Relaxed structures: Fm-3m CaO(100) on I4/mmm SrO2(001)

5 cells of CaO(100) on 5 of SrO2(001), with [03-1] along [120]; the film is strained by +4.2% and +4.2% in the plane and −1.8% along its normal. The learned potential PET-MAD placed the film on the substrate, for up to three pairs of terminations. DFT then relaxed up to 6 Å on each side of the interface, with the rest of the substrate held and the rest of the film rigid, and the same atoms of each slab alone.

The interface (40 Ca, 100 O and 30 Sr atoms), relaxed in r2SCAN+rVV10:
170
Lattice="3.5317 7.0633 0 -7.0633 3.5317 0 0 0 50.4" pbc="T T F"
O -3.536 3.525 6.658
O -0.004 3.525 6.658
O -3.536 7.056 6.658
O -0.004 7.056 6.658
O 3.528 7.056 6.658
Sr -1.77 1.759 7.456
Sr -5.301 5.291 7.456
Sr -1.77 5.291 7.456
Sr 1.762 5.291 7.456
Sr -1.77 8.822 7.456
O -3.535 3.525 8.166
O -0.003 3.525 8.166
O -3.535 7.057 8.166
O -0.003 7.057 8.166
O 3.528 7.057 8.166
O -1.775 1.771 10.01
O -5.307 5.303 10.01
O -1.775 5.303 10.01
O 1.756 5.303 10.01
O -1.775 8.835 10.01
Sr -3.536 3.532 10.761
Sr -0.005 3.532 10.761
Sr -3.536 7.064 10.761
Sr -0.005 7.064 10.761
Sr 3.527 7.064 10.761
O -1.766 1.766 11.501
O -5.298 5.298 11.501
O -1.766 5.298 11.501
O 1.766 5.298 11.501
O -1.766 8.829 11.501
O 0 0 13.323
O -3.532 3.532 13.323
O 0 3.532 13.323
O -3.532 7.063 13.323
O 0 7.063 13.323
Sr -1.766 1.766 14.072
Sr -5.298 5.298 14.072
Sr -1.766 5.298 14.072
Sr 1.766 5.298 14.072
Sr -1.766 8.829 14.072
O 0 0 14.822
O -3.532 3.532 14.822
O 0 3.532 14.822
O -3.532 7.063 14.822
O 0 7.063 14.822
O -1.766 1.766 16.644
O -5.298 5.298 16.644
O -1.766 5.298 16.644
O 1.766 5.298 16.644
O -1.766 8.829 16.644
Sr 0 0 17.393
Sr -3.532 3.532 17.393
Sr 0 3.532 17.393
Sr -3.532 7.063 17.393
Sr 0 7.063 17.393
O -1.766 1.766 18.142
O -5.298 5.298 18.142
O -1.766 5.298 18.142
O 1.766 5.298 18.142
O -1.766 8.829 18.142
O 0 0 19.964
O -3.532 3.532 19.964
O 0 3.532 19.964
O -3.532 7.063 19.964
O 0 7.063 19.964
Sr -1.778 1.782 20.73
Sr -5.282 5.278 20.731
Sr -1.782 5.282 20.73
Sr 1.767 5.296 20.661
Sr -1.747 8.841 20.73
O 0.033 3.534 21.449
O 0.008 7.03 21.449
O -3.534 7.091 21.449
O 3.505 7.055 21.449
O -3.529 3.529 21.457
O -1.788 1.85 23.305
O -5.275 5.216 23.305
O -1.848 5.276 23.305
O 1.765 5.299 23.301
O -1.682 8.853 23.306
Sr -0.016 0.007 23.937
Sr 0.016 3.525 23.938
Sr -0.007 7.048 23.938
Sr -3.524 7.08 23.938
Sr -3.531 3.532 24.337
O -1.729 1.722 24.815
O -5.331 5.34 24.815
O -1.721 5.332 24.815
O 1.768 5.297 24.795
O -1.808 8.793 24.816
O -3.534 3.533 27.192
Ca -1.068 3.111 27.333
Ca -6 3.955 27.333
Ca 1.764 5.299 27.274
Ca -3.112 5.999 27.334
Ca -0.425 8.13 27.334
O -1.342 0.685 27.371
O 1.335 2.848 27.371
O -0.687 5.726 27.371
O -2.85 8.402 27.371
Ca 1.416 2.845 29.638
O -1.092 3.178 29.622
Ca -3.534 3.533 29.629
O -5.978 3.888 29.622
O 1.763 5.299 29.64
Ca -0.691 5.646 29.638
O -3.18 5.976 29.622
Ca 2.11 7.753 29.638
O -0.358 8.153 29.622
Ca -2.846 8.483 29.638
O -1.416 0.708 31.98
O 1.41 2.827 31.98
Ca -1.062 3.18 31.98
O -3.535 3.533 31.98
Ca -6.007 3.886 31.98
Ca 1.763 5.299 31.98
O -0.709 5.652 31.98
Ca -3.181 6.005 31.98
Ca -0.356 8.124 31.98
O -2.828 8.478 31.98
Ca -1.416 0.708 34.335
Ca 1.41 2.827 34.335
O -1.062 3.18 34.335
Ca -3.535 3.533 34.335
O -6.007 3.886 34.335
O 1.763 5.299 34.335
Ca -0.709 5.652 34.335
O -3.181 6.005 34.335
O -0.356 8.124 34.335
Ca -2.828 8.478 34.335
O -1.416 0.708 36.69
O 1.41 2.827 36.69
Ca -1.062 3.18 36.69
O -3.535 3.533 36.69
Ca -6.007 3.886 36.69
Ca 1.763 5.299 36.69
O -0.709 5.652 36.69
Ca -3.181 6.005 36.69
Ca -0.356 8.124 36.69
O -2.828 8.478 36.69
Ca -1.416 0.708 39.044
Ca 1.41 2.827 39.044
O -1.062 3.18 39.044
Ca -3.535 3.533 39.044
O -6.007 3.886 39.044
O 1.763 5.299 39.044
Ca -0.709 5.652 39.044
O -3.181 6.005 39.044
O -0.356 8.124 39.044
Ca -2.828 8.478 39.044
O 1.405 2.824 41.392
Ca -1.057 3.182 41.395
O -3.54 3.53 41.392
Ca -6.001 3.889 41.395
Ca 1.769 5.301 41.395
O -0.715 5.649 41.392
Ca -3.176 6.008 41.395
O 2.111 7.768 41.392
Ca -0.351 8.127 41.395
O -2.833 8.474 41.392
Ca 1.411 2.825 43.704
O -1.064 3.175 43.686
Ca -3.534 3.531 43.704
O -6.009 3.882 43.686
O 1.761 5.294 43.686
Ca -0.708 5.65 43.704
O -3.183 6 43.686
Ca 2.117 7.769 43.704
O -0.358 8.12 43.686
Ca -2.827 8.476 43.704

The strained slab of Fm-3m CaO(100) alone (40 Ca and 40 O atoms), relaxed in r2SCAN+rVV10:
80
Lattice="3.5317 7.0633 0 -7.0633 3.5317 0 0 0 30.24" pbc="T T F"
Ca -1.061 3.182 6.937
Ca -6.005 3.888 6.937
Ca 1.764 5.301 6.937
Ca -3.18 6.007 6.937
Ca -0.355 8.126 6.937
O -1.416 0.709 6.951
O 1.409 2.828 6.951
O -3.535 3.534 6.951
O -0.71 5.653 6.951
O -2.829 8.478 6.951
Ca -1.415 0.709 9.243
Ca 1.411 2.828 9.243
O -1.062 3.182 9.233
Ca -3.534 3.535 9.243
O -6.006 3.888 9.233
O 1.763 5.301 9.233
Ca -0.708 5.654 9.243
O -3.181 6.007 9.233
O -0.356 8.126 9.233
Ca -2.827 8.479 9.243
O -1.415 0.71 11.588
O 1.411 2.829 11.588
Ca -1.062 3.182 11.588
O -3.534 3.536 11.588
Ca -6.006 3.889 11.588
Ca 1.764 5.301 11.588
O -0.708 5.655 11.588
Ca -3.181 6.008 11.588
Ca -0.355 8.127 11.588
O -2.827 8.48 11.588
Ca -1.415 0.71 13.943
Ca 1.411 2.829 13.943
O -1.062 3.182 13.943
Ca -3.534 3.536 13.943
O -6.006 3.889 13.943
O 1.764 5.301 13.943
Ca -0.708 5.655 13.943
O -3.181 6.008 13.943
O -0.355 8.127 13.943
Ca -2.827 8.48 13.943
O -1.415 0.71 16.298
O 1.411 2.829 16.298
Ca -1.062 3.182 16.298
O -3.534 3.536 16.298
Ca -6.006 3.889 16.298
Ca 1.764 5.301 16.298
O -0.708 5.655 16.298
Ca -3.181 6.008 16.298
Ca -0.355 8.127 16.298
O -2.827 8.48 16.298
Ca -1.415 0.71 18.652
Ca 1.411 2.829 18.652
O -1.062 3.182 18.652
Ca -3.534 3.536 18.652
O -6.006 3.889 18.652
O 1.764 5.301 18.652
Ca -0.708 5.655 18.652
O -3.181 6.008 18.652
O -0.355 8.127 18.652
Ca -2.827 8.48 18.652
O 1.405 2.826 21
Ca -1.056 3.185 21.003
O -3.539 3.532 21
Ca -6 3.891 21.003
Ca 1.769 5.304 21.003
O -0.714 5.651 21
Ca -3.175 6.01 21.003
O 2.112 7.77 21
Ca -0.35 8.129 21.003
O -2.833 8.476 21
Ca -1.414 0.708 23.312
Ca 1.411 2.827 23.312
O -1.064 3.178 23.294
Ca -3.533 3.534 23.312
O -6.008 3.884 23.294
O 1.762 5.296 23.294
Ca -0.708 5.653 23.312
O -3.183 6.003 23.294
O -0.357 8.122 23.294
Ca -2.826 8.478 23.312
